Relaxed structures from a DFT study of the reaction MoO2Cl2* → MoOCl2* + O* on Mo(110) precovered with 5.3 Cl per nm²

They can include metastable forms and reference structures, such as a clean host or a free molecule. Learned potentials proposed many of the starting structures, and made any amorphous part.

A slab (Cl6Mo64), relaxed in rev-vdW-DF2 with the first 32 atoms held:
70
Lattice="10.9074 0 0 -3.6358 10.2836 0 0 0 22.5" pbc="T T F"
Mo 0 0 6
Mo 2.727 0 6
Mo 5.454 0 6
Mo 8.181 0 6
Mo -0.909 2.571 6
Mo 1.818 2.571 6
Mo 4.545 2.571 6
Mo 7.272 2.571 6
Mo -1.818 5.142 6
Mo 0.909 5.142 6
Mo 3.636 5.142 6
Mo 6.363 5.142 6
Mo -2.727 7.713 6
Mo 0 7.713 6
Mo 2.727 7.713 6
Mo 5.454 7.713 6
Mo 0.909 1.285 8.226
Mo 3.636 1.285 8.226
Mo 6.363 1.285 8.226
Mo 9.089 1.285 8.226
Mo 0 3.856 8.226
Mo 2.727 3.856 8.226
Mo 5.454 3.856 8.226
Mo 8.181 3.856 8.226
Mo -0.909 6.427 8.226
Mo 1.818 6.427 8.226
Mo 4.545 6.427 8.226
Mo 7.272 6.427 8.226
Mo -1.818 8.998 8.226
Mo 0.909 8.998 8.226
Mo 3.636 8.998 8.226
Mo 6.363 8.998 8.226
Mo 8.173 0.008 10.445
Mo -0.889 2.578 10.438
Mo 1.831 2.582 10.448
Mo 0.901 5.133 10.432
Mo 6.355 5.165 10.443
Mo -2.729 7.725 10.43
Mo 2.735 7.69 10.438
Mo 2.707 0.002 10.5
Mo 5.455 0.016 10.503
Mo 4.55 2.559 10.471
Mo 7.265 2.574 10.485
Mo -1.819 5.149 10.456
Mo 3.648 5.143 10.496
Mo -0.019 7.714 10.471
Mo 5.425 7.699 10.465
Mo -3.628 10.282 10.469
Mo 0.952 8.952 12.547
Mo 6.415 9.001 12.535
Mo 9.028 1.321 12.615
Mo -0.006 3.843 12.607
Mo 2.643 3.845 12.565
Mo 8.261 3.847 12.576
Mo -0.926 6.419 12.591
Mo 7.315 6.398 12.587
Mo 1.767 6.458 12.621
Mo 0.843 1.314 12.651
Mo 3.524 1.334 12.691
Mo 6.365 1.307 12.683
Mo 5.487 3.884 12.66
Mo 4.539 6.435 12.69
Mo -1.807 8.972 12.748
Mo 3.648 8.999 12.697
Cl 7.739 0.381 14.592
Cl 5.019 2.298 14.574
Cl 5.989 5.607 14.578
Cl 3.113 7.284 14.589
Cl -0.157 9.683 14.59
Cl -3.316 9.955 14.565
